Relaxed surfaces of Hg2CdZnS4 (I-42m)

Miller indices refer to the conventional cell with roughly a = 5.8 Å, c = 11.6 Å. A slab's termination, or an adsorbate's site, needn't be the most stable one. Unless it was free, the lattice is the bulk crystal's, which may come from another functional.

A (001) slab (3 Cd, 6 Hg, 12 S and 3 Zn atoms), relaxed in r2SCAN:
24
Lattice="5.7821 0 0 0 5.7821 0 0 0 31.6491" pbc="T T F"
Hg 0 2.891 8.368
S 1.725 1.354 8.638
S 4.057 4.428 8.638
Cd 0 0 10.043
Zn 2.891 2.891 10.035
S 4.27 1.555 11.405
S 1.512 4.227 11.405
Hg 2.891 0 12.896
Hg 0 2.891 12.989
S 1.371 1.345 14.481
S 4.411 4.437 14.481
Zn 0 0 15.825
Cd 2.891 2.891 15.825
S 4.411 1.345 17.168
S 1.371 4.437 17.168
Hg 0 2.891 18.66
Hg 2.891 0 18.753
S 1.512 1.555 20.244
S 4.27 4.227 20.244
Cd 0 0 21.606
Zn 2.891 2.891 21.614
S 4.057 1.354 23.012
S 1.725 4.428 23.012
Hg 0 2.891 23.281

A (001) slab (3 Cd, 6 Hg, 12 S and 3 Zn atoms), relaxed in r2SCAN with the first 12 atoms held:
24
Lattice="5.7821 0 0 0 5.7821 0 0 0 30.3081" pbc="T T F"
S 1.358 1.358 11.605
S 4.424 4.424 11.605
Zn 0 0 12.946
Cd 2.891 2.891 12.946
S 4.424 1.358 14.287
S 1.358 4.424 14.287
Hg 2.891 0 15.825
Hg 0 2.891 15.825
S 1.533 1.533 17.362
S 4.249 4.249 17.362
Cd 0 0 18.703
Zn 2.891 2.891 18.703
Cd 0 0 5.56
Zn 2.891 2.891 8.325
S 4.397 1.385 8.455
S 1.385 4.397 8.455
Hg 2.891 0 10.056
Hg 0 2.891 10.056
S 4.224 1.558 20.034
S 1.558 4.224 20.034
Hg 2.891 0 21.595
Hg 0 2.891 21.595
S 0.737 0.737 22.975
S 5.045 5.045 22.975

A (110) slab (3 Cd, 6 Hg, 12 S and 3 Zn atoms), relaxed in r2SCAN with the first 8 atoms held:
24
Lattice="7.0606 0 0 -2.3256 6.6666 0 0 0 24.7256" pbc="T T F"
S 5.967 0.777 11.279
Hg 3.53 0 11.403
Hg -1.163 3.333 11.403
S 1.274 4.11 11.527
Cd 0 0 13.447
S 2.349 0.991 13.447
Zn 2.368 3.333 13.447
S 4.573 4.122 13.447
S 1.309 4.085 7.091
S 6.044 0.722 7.318
Hg -0.844 3.133 7.802
Hg 1.499 6.432 7.802
Zn 7.028 0.023 9.293
Cd 2.333 3.358 9.294
S 2.181 0.814 9.371
S 4.684 4.339 9.371
S 1.219 4.149 15.316
Hg 3.442 0.037 15.629
S 5.915 0.813 15.581
Hg 5.833 3.404 15.629
Cd 2.65 3.133 17.095
Zn -2.058 6.477 17.054
S 2.218 0.766 17.717
S 4.743 4.32 17.717

A (102) slab (5 Cd, 10 Hg, 20 S and 5 Zn atoms), relaxed in r2SCAN:
40
Lattice="5.7821 0 0 0 16.3178 0 0 0 22.8018" pbc="T T F"
S 4.277 8.142 7.042
S 4.303 12.443 7.219
S 4.176 16.136 7.159
S 4.508 4.082 7.313
Hg 3.263 10.283 7.717
Hg 3.248 2.025 7.756
Cd 3.136 6.078 7.795
Zn 3.141 14.258 7.879
Hg 5.654 0.012 9.2
Hg 5.63 8.183 9.18
Zn 5.689 4.048 9.311
Cd 5.688 12.221 9.343
S 1.418 14.272 9.334
S 1.279 2.14 9.36
S 1.22 5.995 9.363
S 1.425 10.183 9.48
S 4.376 4.026 11.286
Hg 2.879 6.089 11.339
Cd 2.795 2.012 11.401
S 4.182 8.285 11.377
Zn 2.766 10.171 11.401
S 4.182 12.058 11.425
S 4.376 -0.001 11.516
Hg 2.879 14.254 11.463
S 1.425 10.16 13.322
S 1.279 1.885 13.442
S 1.22 14.347 13.438
S 1.418 6.071 13.468
Cd 5.688 8.122 13.459
Zn 5.689 16.295 13.491
Hg 5.654 4.013 13.602
Hg 5.63 12.16 13.622
Zn 3.141 6.085 14.923
Hg 3.248 2 15.046
Cd 3.136 14.265 15.007
Hg 3.263 10.059 15.084
S 4.508 16.261 15.489
S 4.176 4.207 15.643
S 4.303 7.9 15.583
S 4.277 12.201 15.76
